Relaxed point defects in Zr5CuZn3 (I4mm)

Each is one defect in a periodic cell, named by the atoms that it adds and removes. Nearby atoms may have rearranged, and its site needn't be the most stable one. Unless it was free, the lattice is the bulk crystal's, which may come from another functional.

One Zr vacancy (Cu9Zn27Zr44), relaxed in r2SCAN:
80
Lattice="9.823 0 0 0 9.823 0 -14.7344 -14.7344 15.7243" pbc="T T T"
Zr 3.286 0 0.002
Zr 6.537 0 0.002
Zr 0 3.286 0.002
Zr 3.287 3.287 -0.001
Zr 6.536 3.287 -0.001
Zr 0 6.537 0.002
Zr 3.287 6.536 -0.001
Zr 6.536 6.536 -0.001
Cu 1.677 1.677 1.675
Cu 8.146 1.677 1.675
Cu 1.677 8.146 1.675
Cu 8.146 8.146 1.675
Cu 4.911 1.659 1.761
Cu 1.659 4.911 1.761
Cu 4.911 4.911 1.85
Cu 8.164 4.911 1.761
Cu 4.911 8.164 1.761
Zr 0 0 3.247
Zr 3.239 0 3.36
Zr 6.584 0 3.36
Zr 0 3.239 3.36
Zr 3.243 3.243 3.381
Zr 6.58 3.243 3.381
Zr 0 6.584 3.36
Zr 3.243 6.58 3.381
Zr 6.58 6.58 3.381
Zn 4.911 -1.618 5.027
Zn 4.911 1.618 5.027
Zn -1.618 4.911 5.027
Zn 1.618 4.911 5.027
Zn 4.911 4.911 5.042
Zn -1.474 -1.474 5.144
Zn 1.474 -1.474 5.144
Zn -1.474 1.474 5.144
Zn 1.474 1.474 5.144
Zr 0 -3.264 6.727
Zr -3.236 -3.236 6.711
Zr 3.236 -3.236 6.711
Zr -3.264 0 6.727
Zr 3.264 0 6.727
Zr -3.236 3.236 6.711
Zr 3.236 3.236 6.711
Zr 0 3.264 6.727
Zn -1.501 -1.501 8.313
Zn 1.501 -1.501 8.313
Zn -1.501 1.501 8.313
Zn 1.501 1.501 8.313
Zn -4.911 -4.911 8.364
Zn -1.633 -4.911 8.4
Zn 1.633 -4.911 8.4
Zn -4.911 -1.633 8.4
Zn -4.911 1.633 8.4
Zr -6.566 -6.566 10.077
Zr -3.257 -6.566 10.077
Zr 0 -6.574 10.098
Zr -6.566 -3.257 10.077
Zr -3.257 -3.257 10.077
Zr 0 -3.249 10.098
Zr -6.574 0 10.098
Zr -3.249 0 10.098
Zr 0 0 10.192
Zn -8.162 -8.162 11.823
Zn -4.911 -8.173 11.791
Zn -1.661 -8.162 11.823
Zn -8.173 -4.911 11.791
Zn -4.911 -4.911 11.766
Zn -1.65 -4.911 11.791
Zn -8.162 -1.661 11.823
Zn -4.911 -1.65 11.791
Zn -1.661 -1.661 11.823
Zr -9.823 -9.823 13.576
Zr -6.544 -9.823 13.585
Zr -3.279 -9.823 13.585
Zr -9.823 -6.544 13.585
Zr -6.544 -6.544 13.598
Zr -3.279 -6.544 13.598
Zr -9.823 -3.279 13.585
Zr -6.544 -3.279 13.598
Zr -3.279 -3.279 13.598
Zr -4.911 -4.911 15.71

One Cu vacancy (Cu8Zn27Zr45), relaxed in r2SCAN:
80
Lattice="9.823 0 0 0 9.823 0 -14.7344 -14.7344 15.7243" pbc="T T T"
Zr 3.298 3.298 0.028
Zr 6.525 3.298 0.028
Zr 3.298 6.525 0.028
Zr 6.525 6.525 0.028
Cu 4.911 -1.507 1.726
Cu 4.911 1.507 1.726
Cu 1.639 1.639 1.736
Cu 8.183 1.639 1.736
Cu -1.507 4.911 1.726
Cu 1.507 4.911 1.726
Cu 1.639 8.183 1.736
Cu 8.183 8.183 1.736
Zr 0 0 3.346
Zr 3.31 3.31 3.281
Zr 6.513 3.31 3.281
Zr 3.31 6.513 3.281
Zr 6.513 6.513 3.281
Zr 3.261 0 3.357
Zr 6.562 0 3.357
Zr 0 3.261 3.357
Zr 0 6.562 3.357
Zn -1.67 -1.67 5.016
Zn 1.67 -1.67 5.016
Zn 4.911 -1.669 4.999
Zn -1.67 1.67 5.016
Zn 1.67 1.67 5.016
Zn 4.911 1.669 4.999
Zn -1.669 4.911 4.999
Zn 1.669 4.911 4.999
Zn 4.911 4.911 5.003
Zr -3.279 -3.279 6.731
Zr 0 -3.285 6.728
Zr 3.279 -3.279 6.731
Zr -3.285 0 6.728
Zr 0 0 6.682
Zr 3.285 0 6.728
Zr -3.279 3.279 6.731
Zr 0 3.285 6.728
Zr 3.279 3.279 6.731
Zn -4.911 -4.911 8.436
Zn -1.642 -4.911 8.431
Zn 1.642 -4.911 8.431
Zn -4.911 -1.642 8.431
Zn -1.634 -1.634 8.412
Zn 1.634 -1.634 8.412
Zn -4.911 1.642 8.431
Zn -1.634 1.634 8.412
Zn 1.634 1.634 8.412
Zr -6.55 -6.55 10.144
Zr -3.273 -6.55 10.144
Zr 0 -6.548 10.138
Zr -6.55 -3.273 10.144
Zr -3.273 -3.273 10.144
Zr 0 -3.275 10.138
Zr -6.548 0 10.138
Zr -3.275 0 10.138
Zr 0 0 10.114
Zn -8.191 -8.191 11.818
Zn -4.911 -8.191 11.84
Zn -1.632 -8.191 11.818
Zn -8.191 -4.911 11.84
Zn -4.911 -4.911 11.837
Zn -1.632 -4.911 11.84
Zn -8.191 -1.632 11.818
Zn -4.911 -1.632 11.84
Zn -1.632 -1.632 11.818
Zr -9.823 -9.823 13.585
Zr -6.561 -9.823 13.617
Zr -3.262 -9.823 13.617
Zr -9.823 -6.561 13.617
Zr -6.556 -6.556 13.6
Zr -3.267 -6.556 13.6
Zr -9.823 -3.262 13.617
Zr -6.556 -3.267 13.6
Zr -3.267 -3.267 13.6
Zr -4.911 -11.475 15.719
Zr -4.911 -8.171 15.719
Zr -11.475 -4.911 15.719
Zr -8.171 -4.911 15.719
Zr -4.911 -4.911 15.716

One Zn vacancy (Cu9Zn26Zr45), relaxed in r2SCAN:
80
Lattice="9.823 0 0 0 9.823 0 -14.7344 -14.7344 15.7243" pbc="T T T"
Zr 0 0 0.021
Cu 1.659 1.659 1.737
Cu 4.911 1.651 1.701
Cu 8.164 1.659 1.737
Cu 1.651 4.911 1.701
Cu 4.911 4.911 1.673
Cu 8.172 4.911 1.701
Cu 1.659 8.164 1.737
Cu 4.911 8.172 1.701
Cu 8.164 8.164 1.737
Zr 0 0 3.326
Zr 3.28 0 3.327
Zr 6.543 0 3.327
Zr 0 3.28 3.327
Zr 3.28 3.28 3.331
Zr 6.543 3.28 3.331
Zr 0 6.543 3.327
Zr 3.28 6.543 3.331
Zr 6.543 6.543 3.331
Zn -1.628 -1.628 5.028
Zn 1.628 -1.628 5.028
Zn 4.911 -1.642 5.021
Zn -1.628 1.628 5.028
Zn 1.628 1.628 5.028
Zn 4.911 1.642 5.021
Zn -1.642 4.911 5.021
Zn 1.642 4.911 5.021
Zn 4.911 4.911 5.035
Zr -3.275 -3.275 6.738
Zr 0 -3.284 6.731
Zr 3.275 -3.275 6.738
Zr -3.284 0 6.731
Zr 3.284 0 6.731
Zr -3.275 3.275 6.738
Zr 0 3.284 6.731
Zr 3.275 3.275 6.738
Zr 0 0 6.782
Zn -1.664 -1.664 8.445
Zn 1.664 -1.664 8.445
Zn -1.664 1.664 8.445
Zn 1.664 1.664 8.445
Zn -4.911 -4.911 8.459
Zn -1.671 -4.911 8.452
Zn 1.671 -4.911 8.452
Zn -4.911 -1.671 8.452
Zn -4.911 1.671 8.452
Zr 0 -6.557 10.115
Zr 0 -3.266 10.115
Zr -6.557 0 10.115
Zr -3.266 0 10.115
Zr 0 0 10.145
Zr -6.505 -6.505 10.205
Zr -3.318 -6.505 10.205
Zr -6.505 -3.318 10.205
Zr -3.318 -3.318 10.205
Zn -8.179 -8.179 11.822
Zn -4.911 -8.238 11.827
Zn -1.644 -8.179 11.822
Zn -8.238 -4.911 11.827
Zn -1.585 -4.911 11.827
Zn -8.179 -1.644 11.822
Zn -4.911 -1.585 11.827
Zn -1.644 -1.644 11.822
Zr -6.499 -6.499 13.546
Zr -3.324 -6.499 13.546
Zr -6.499 -3.324 13.546
Zr -3.324 -3.324 13.546
Zr -9.823 -9.823 13.595
Zr -6.561 -9.823 13.589
Zr -3.262 -9.823 13.589
Zr -9.823 -6.561 13.589
Zr -9.823 -3.262 13.589
Zr -11.471 -11.471 15.703
Zr -8.175 -11.471 15.703
Zr -4.911 -11.475 15.699
Zr -11.471 -8.175 15.703
Zr -8.175 -8.175 15.703
Zr -4.911 -8.171 15.699
Zr -11.475 -4.911 15.699
Zr -8.171 -4.911 15.699
